Relaxed surfaces of Sr2Zn3O5 (Immm)

Miller indices refer to the conventional cell with roughly a = 3.4 Å, b = 4.1 Å, c = 18.6 Å. A slab's termination, or an adsorbate's site, needn't be the most stable one. Unless it was free, the lattice is the bulk crystal's, which may come from another functional.

A (011) slab (30 O, 12 Sr and 18 Zn atoms), relaxed in r2SCAN:
60
Lattice="6.7223 0 0 1.6806 9.3865 0 0 0 27.6793" pbc="T T F"
O 1.711 9.384 7.399
Zn 6.742 1.5 8.3
O 1.694 5.761 8.317
Sr 6.849 7.832 8.329
Sr 3.247 7.782 8.359
O 5.038 5.87 8.534
Zn 3.312 4.7 8.828
Zn 6.757 4.788 8.772
O 6.707 2.957 9.286
O 3.358 2.876 9.404
O 5.051 8.648 9.744
Zn 3.348 1.108 9.815
O 1.664 8.235 10.18
Zn 5.056 6.381 10.562
Zn 1.65 6.423 10.728
O 6.739 5.319 10.81
O 3.335 5.4 10.797
Sr 1.632 3.275 11.372
Sr 5.084 3.267 11.356
O 3.351 1.36 11.826
O 6.727 1.465 12.041
Sr 3.296 8.93 12.243
Sr 6.789 8.94 12.2
O 5.07 6.877 12.522
O 1.629 6.8 12.777
Zn 3.378 5.724 12.924
Zn 6.681 5.718 12.979
O 3.352 3.826 13.302
O 6.684 3.876 13.457
Zn 3.372 1.854 13.771
Zn 6.712 1.904 13.908
O 5.08 9.268 14.222
O 1.69 9.318 14.378
Zn 5.083 7.426 14.701
Zn 1.663 7.421 14.755
O 3.413 6.345 14.903
O 6.694 6.268 15.157
Sr 1.746 4.215 15.436
Sr 4.975 4.205 15.479
O 3.356 2.293 15.639
O 6.732 2.398 15.854
Sr 1.729 0.483 16.308
Sr 4.999 0.491 16.323
O 1.706 7.744 16.883
O 5.025 7.825 16.869
Zn 3.391 6.721 16.951
Zn 6.708 6.763 17.118
O 3.378 4.909 17.499
Zn 6.735 2.65 17.864
O 6.713 4.496 17.935
O 6.726 0.882 18.275
O 3.376 0.801 18.393
Zn 1.73 8.444 18.851
Zn 5.007 8.357 18.908
O 6.726 7.275 19.145
Sr 1.795 5.362 19.321
Zn 3.342 2.257 19.379
Sr 4.915 5.312 19.351
O 3.348 7.383 19.363
O 3.33 3.76 20.281

A (011) slab (15 O, 6 Sr and 9 Zn atoms), relaxed in r2SCAN with the first 12 atoms held:
30
Lattice="3.3612 0 0 1.6806 9.3865 0 0 0 27.2353" pbc="T T F"
Zn 3.361 5.705 11.349
O 3.361 3.771 11.793
Zn 3.361 1.879 12.227
O 1.681 9.373 12.662
Zn 1.681 7.439 13.106
O 3.361 6.312 13.364
Sr 1.681 4.254 13.837
O 3.361 2.349 14.274
Sr 1.681 0.443 14.711
O 1.681 7.771 15.184
Zn 3.361 6.645 15.442
O 3.361 4.71 15.886
O 3.361 2.408 7.897
Zn 3.361 0.685 8.205
O 1.681 8.374 8.757
Zn 1.681 6.492 9.006
O 3.361 5.471 9.24
Sr 1.681 3.319 9.433
O 3.361 1.403 10.33
Sr 3.361 8.852 10.616
O 1.681 6.822 11.184
Zn 3.361 2.765 16.228
O 3.361 0.831 16.767
Zn 1.681 8.298 17.225
O 3.361 7.149 17.638
Sr 1.681 5.037 17.782
O 3.361 3.221 18.223
Sr 1.681 1.42 18.615
O 1.681 8.901 19.381
Zn 3.361 7.842 19.571

A (010) slab (25 O, 10 Sr and 15 Zn atoms), relaxed in r2SCAN:
50
Lattice="3.3612 0 0 0 18.2972 0 0 0 23.7991" pbc="T T F"
O 1.681 5.003 7.552
O 1.681 13.294 7.552
Zn 0 3.808 7.651
Zn 0 14.489 7.651
Zn 0 0 7.833
O 0 1.859 7.844
O 1.681 9.149 7.801
O 0 16.438 7.844
Sr 0 7.163 7.858
Sr 0 11.134 7.858
O 0 4.103 9.748
Zn 1.681 5.156 9.73
Zn 1.681 13.142 9.73
O 0 14.194 9.748
Sr 1.681 1.948 9.837
O 1.681 7.154 9.778
Zn 1.681 9.149 9.821
O 1.681 11.143 9.778
Sr 1.681 16.349 9.837
O 0 0 9.951
Zn 0 0 11.9
O 0 2.03 11.9
Zn 0 3.95 11.9
O 1.681 5.099 11.9
Sr 0 7.12 11.9
O 1.681 9.149 11.9
Sr 0 11.178 11.9
O 1.681 13.198 11.9
Zn 0 14.347 11.9
O 0 16.267 11.9
O 0 0 13.848
Sr 1.681 1.948 13.962
O 1.681 7.154 14.021
Zn 1.681 9.149 13.978
O 1.681 11.143 14.021
Sr 1.681 16.349 13.962
O 0 4.103 14.051
Zn 1.681 5.156 14.069
Zn 1.681 13.142 14.069
O 0 14.194 14.051
Sr 0 7.163 15.942
Sr 0 11.134 15.942
Zn 0 0 15.966
O 0 1.859 15.955
O 1.681 9.149 15.998
O 0 16.438 15.955
Zn 0 3.808 16.148
Zn 0 14.489 16.148
O 1.681 5.003 16.247
O 1.681 13.294 16.247

A (112) slab (50 O, 20 Sr and 30 Zn atoms), relaxed in r2SCAN:
100
Lattice="9.5358 0 0 0.6647 10.7374 0 0 0 28.0122" pbc="T T F"
O 2.704 1.178 7.707
Sr 2.176 3.585 7.761
O 2.8 5.83 7.849
O 5.688 4.089 8.146
O 6.02 9.586 8.114
Zn 1.193 0.416 8.182
Sr 2.345 7.994 8.338
Zn 4.365 5.304 8.735
O 0.688 9.969 8.731
Zn 4.618 10.735 8.655
O 9.711 3.943 8.992
Zn 5.399 2.608 9.228
Zn 5.769 8.095 9.155
Sr 7.507 4.847 9.467
Sr 7.883 10.331 9.518
O 7.322 2.186 9.842
O 7.673 7.713 9.775
Zn 9.183 2.309 9.898
O 3.797 9.288 9.921
O 3.603 3.761 10.05
O 5.008 6.623 10.093
O 4.691 1.093 10.194
Zn 9.299 7.309 10.45
O 1.591 7.437 10.622
O 1.21 1.877 10.874
Sr 1.472 4.657 10.939
Zn 3.149 1.969 11.132
Sr 1.722 10.043 11.107
Zn 3.504 7.318 11.21
Zn 4.837 9.915 11.527
Zn 4.564 4.446 11.645
O 8.846 5.833 11.673
O 8.421 0.269 11.767
Sr 6.379 1.604 12.137
O 6.445 4.418 12.088
Sr 6.607 7.027 12.128
O 6.646 9.707 12.152
O 3.225 5.713 12.493
O 2.889 0.321 12.605
O 3.905 2.945 12.823
Zn 8.319 4.252 12.771
O 4.163 8.33 12.762
Zn 8.622 9.536 12.828
Sr 0.508 1.503 13.341
O 0.703 4.121 13.344
Sr 0.935 6.81 13.471
O 1.071 9.398 13.458
Zn 2.572 3.996 13.911
Zn 2.936 9.416 13.92
O 7.889 2.668 14.006
O 8.221 8.037 14.006
Zn 3.669 1.34 14.101
Zn 3.97 6.658 14.092
Sr 5.971 9.264 14.541
O 5.835 6.676 14.554
O 5.538 1.215 14.668
Sr 5.733 3.834 14.672
Zn 7.458 1.084 15.241
O 2.336 2.391 15.189
Zn 7.82 6.537 15.185
O 2.743 7.744 15.251
O 3.352 5.015 15.407
O 3.681 10.361 15.519
O 9.332 0.919 15.925
Sr 9.398 3.732 15.875
O 9.796 6.366 15.86
Sr 9.835 9.047 15.884
O 7.357 5.067 16.245
O 7.596 10.24 16.339
Zn 1.678 0.89 16.368
Zn 2.069 6.159 16.485
Zn 3.403 8.756 16.802
Zn 3.092 3.367 16.88
Sr 5.185 6.031 16.905
Sr 4.769 0.679 17.073
O 5.032 3.459 17.138
O 5.315 8.637 17.391
Zn 7.144 8.765 17.563
O 1.55 4.243 17.818
O 1.898 9.45 17.919
O 2.639 1.575 17.962
Zn 6.594 3.028 18.114
O 3.109 6.785 18.092
O 8.455 3.15 18.17
O 8.769 8.36 18.237
Sr 8.271 0.489 18.546
Sr 8.559 5.742 18.494
Zn 0.842 2.728 18.784
Zn 1.137 7.978 18.857
O 6.066 1.393 19.02
Zn 1.877 0.032 19.277
O 6.218 6.104 19.281
Zn 2.288 5.338 19.358
Sr 4.561 8.079 19.674
Zn 5.048 4.92 19.83
O 0.553 1.248 19.866
O 0.886 6.487 19.898
O 4.106 10.244 20.163
Sr 4.066 1.752 20.251
O 3.538 4.159 20.305

A (001) slab (10 O, 4 Sr and 6 Zn atoms), relaxed in r2SCAN with the first 8 atoms held:
20
Lattice="3.3612 0 0 0 4.1995 0 0 0 31.7259" pbc="T T F"
O 1.681 0 12.923
Zn 1.681 2.1 12.923
Sr 0 0 14.877
O 1.681 2.1 14.864
Zn 1.681 2.1 16.849
O 1.681 0 16.989
O 0 2.1 18.005
Zn 0 0 18.145
Zn 0 0 7.832
O 0 2.1 7.839
O 1.681 0 8.884
Zn 1.681 2.1 8.935
Sr 0 0 10.999
O 1.681 2.1 10.976
O 0 0 20.131
Sr 1.681 2.1 20.104
Zn 0 0 22.084
O 0 2.1 22.063
Sr 1.681 2.1 23.919
O 0 0 24.008

A (105) slab (50 O, 20 Sr and 30 Zn atoms), relaxed in r2SCAN:
100
Lattice="8.3991 0 0 -2.0998 12.422 0 0 0 27.9282" pbc="T T F"
O 2.158 4.623 7.878
O -0.004 11.905 8.162
Zn 2.302 6.33 8.424
O 2.29 8.196 8.654
O 6.217 8.318 8.786
Zn 4.26 8.256 8.936
Sr 1.971 10.913 8.91
Zn 1.849 1.019 9.033
Sr 3.989 3.616 8.959
Sr 0.265 3.782 8.973
Zn -0.076 8.104 9.004
Sr 6.43 10.864 8.969
O 8.191 1.046 9.211
Zn 6.404 1.499 9.207
O -0.191 6.228 9.244
O 4.698 0.878 9.281
O 4.334 6.22 9.286
Zn 6.26 6.291 9.319
O 6.328 3.445 9.579
O 0.078 9.578 10.14
O 4.186 9.923 10.136
O 2.134 2.42 10.238
O 2.088 5.928 11.308
Zn 0.047 6.009 11.302
Zn 4.136 6.002 11.281
O 6.304 6.042 11.354
Sr 2.103 8.561 11.376
Zn 4.078 11.317 11.384
Zn 6.323 4.034 11.475
Sr 6.294 8.649 11.478
Zn 0.026 11.15 11.515
O 1.957 11.156 11.528
O 6.508 11.172 11.489
Sr 4.059 1.329 11.615
Zn 2.091 3.966 11.648
Sr 0.134 1.338 11.686
O 0.026 3.97 11.686
O 4.184 3.956 11.677
O 6.325 0.312 12.617
O 4.184 7.517 12.632
O 0.016 7.453 12.711
O 2.102 0.299 12.891
O 6.352 3.668 13.546
O 2.042 3.633 13.67
Zn 4.225 3.743 13.677
Zn -0.015 3.744 13.776
Sr 2.129 6.365 13.86
Sr 6.28 6.368 13.865
Zn 0.033 8.918 13.972
O 2.1 8.928 13.964
Zn 4.166 8.939 13.956
O 6.299 8.928 13.964
Sr 2.071 11.492 14.068
Sr 6.318 11.489 14.064
Zn 6.315 1.69 14.152
Zn 2.074 1.692 14.251
O 4.258 1.802 14.258
O -0.053 1.767 14.382
O 4.197 5.135 15.037
O 4.183 10.403 15.217
O -0.026 5.122 15.312
O 0.015 10.34 15.296
O 6.274 1.465 16.242
Sr 6.165 4.096 16.243
O 2.116 1.479 16.252
Zn 4.209 1.468 16.28
Sr 2.24 4.105 16.313
O 2.242 6.7 16.4
Zn 4.174 6.707 16.413
O 6.09 6.684 16.439
Zn -0.024 1.401 16.453
Zn 0.121 6.54 16.544
Sr 6.305 9.207 16.451
Sr 2.097 9.296 16.552
Zn 4.153 11.848 16.626
O 6.295 11.814 16.574
Zn 0.064 11.855 16.647
O 2.111 11.928 16.62
O 4.165 3.014 17.69
O 0.014 7.933 17.792
O 4.121 8.279 17.788
O -0.029 1.989 18.349
O 1.601 4.557 18.647
O -0.135 11.636 18.642
Zn 6.338 11.566 18.609
Zn -0.105 3.935 18.721
O 6.507 4.388 18.717
O 4.391 11.629 18.684
Zn 4.45 4.415 18.896
Zn 4.276 9.752 18.924
Sr 6.034 1.653 18.955
Sr 2.311 1.818 18.969
Sr 2.228 6.944 19.019
Sr 6.169 6.993 18.959
Zn -0.06 9.601 18.993
O 6.381 9.539 19.142
O 1.91 9.66 19.274
Zn 1.898 11.526 19.504
O 4.203 5.952 19.766
O 4.141 0.812 20.051
